Relaxed structures: Im-3m Na(110) on F-43m NiMnSb(110)

6 cells of Na(110) on 3 of NiMnSb(110), with [1-11] along [1-1-2]; the film is strained by −0.8% and −0.8% in the plane and +0.9% along its normal. The learned potential PET-MAD placed the film on the substrate, for up to three pairs of terminations. DFT then relaxed up to 6 Å on each side of the interface, with the rest of the substrate held and the rest of the film rigid, and the same atoms of each slab alone.

The interface (Mn18Na24Ni18Sb18), relaxed in r2SCAN+rVV10:
78
Lattice="4.1483 5.8666 0 -8.2965 5.8666 0 0 0 35.84" pbc="T T F"
Ni 0 1.467 6.973
Mn -2.074 2.933 6.973
Mn 2.074 2.933 6.973
Sb -6.222 5.867 6.973
Sb -2.074 5.867 6.973
Sb 2.074 5.867 6.973
Ni -4.148 7.333 6.973
Ni 0 7.333 6.973
Mn -2.074 8.8 6.973
Mn 0 0 9.047
Sb -4.148 2.933 9.047
Sb 0 2.933 9.047
Ni -6.222 4.4 9.047
Ni -2.074 4.4 9.047
Ni 2.074 4.4 9.047
Mn -4.148 5.867 9.047
Mn 0 5.867 9.047
Sb -4.148 8.8 9.047
Ni 0 1.467 11.121
Mn -2.074 2.933 11.121
Mn 2.074 2.933 11.121
Sb -6.222 5.867 11.121
Sb -2.074 5.867 11.121
Sb 2.074 5.867 11.121
Ni -4.148 7.333 11.121
Ni 0 7.333 11.121
Mn -2.074 8.8 11.121
Mn -0.004 0.004 13.204
Sb -4.148 2.943 13.199
Sb 0.001 2.943 13.198
Ni -6.223 4.407 13.205
Ni -2.076 4.407 13.205
Ni 2.074 4.407 13.205
Mn -4.152 5.871 13.204
Mn -0.004 5.87 13.204
Sb -4.147 8.809 13.199
Ni 0 1.471 15.25
Mn -2.078 2.954 15.312
Mn 2.074 2.955 15.313
Sb -6.219 5.876 15.29
Sb -2.075 5.874 15.29
Sb 2.074 5.875 15.29
Ni -4.147 7.339 15.255
Ni -0.001 7.337 15.252
Mn -2.076 8.822 15.312
Mn -4.145 11.678 17.246
Mn -4.146 5.812 17.258
Mn -0.003 5.81 17.25
Sb 0.001 2.905 17.373
Ni -6.219 4.419 17.396
Ni -2.076 4.413 17.396
Ni 2.077 4.416 17.395
Sb -4.14 8.774 17.382
Sb -0.003 8.766 17.381
Na -6.211 7.344 19.282
Na -2.08 7.279 19.336
Na 2.081 7.292 19.275
Na 0.018 4.421 20.044
Na -4.085 10.342 20.05
Na -4.163 4.4 20.061
Na -0.076 1.388 22.781
Na -4.947 6.491 22.829
Na 0.599 7.874 22.826
Na 2.049 4.277 23.006
Na -1.703 5.131 22.994
Na -2.615 9.206 23.027
Na -0.783 3.273 25.836
Na -4.24 4.251 25.836
Na 1.291 6.206 25.836
Na -2.165 7.184 25.836
Na -5.622 8.162 25.836
Na -3.548 11.095 25.836
Na -0.091 1.321 28.819
Na 1.983 4.255 28.819
Na -1.474 5.232 28.819
Na -4.931 6.21 28.819
Na 0.6 8.166 28.819
Na -2.857 9.143 28.819

The strained slab of Im-3m Na(110) alone (Na24), relaxed in r2SCAN+rVV10:
24
Lattice="4.1483 5.8666 0 -8.2965 5.8666 0 0 0 22.4" pbc="T T F"
Na -0.792 3.279 6.724
Na -4.249 4.257 6.724
Na 1.282 6.212 6.724
Na -2.175 7.19 6.724
Na -5.632 8.168 6.724
Na -3.558 11.101 6.724
Na -0.101 1.323 9.71
Na 1.973 4.257 9.71
Na -1.484 5.234 9.71
Na -4.941 6.212 9.71
Na 0.591 8.168 9.71
Na -2.866 9.145 9.71
Na -0.791 3.273 12.693
Na -4.248 4.251 12.693
Na 1.283 6.207 12.693
Na -2.174 7.185 12.693
Na -5.631 8.162 12.693
Na -3.557 11.096 12.693
Na -0.1 1.322 15.676
Na 1.975 4.255 15.676
Na -1.482 5.233 15.676
Na -4.939 6.211 15.676
Na 0.592 8.166 15.676
Na -2.865 9.144 15.676
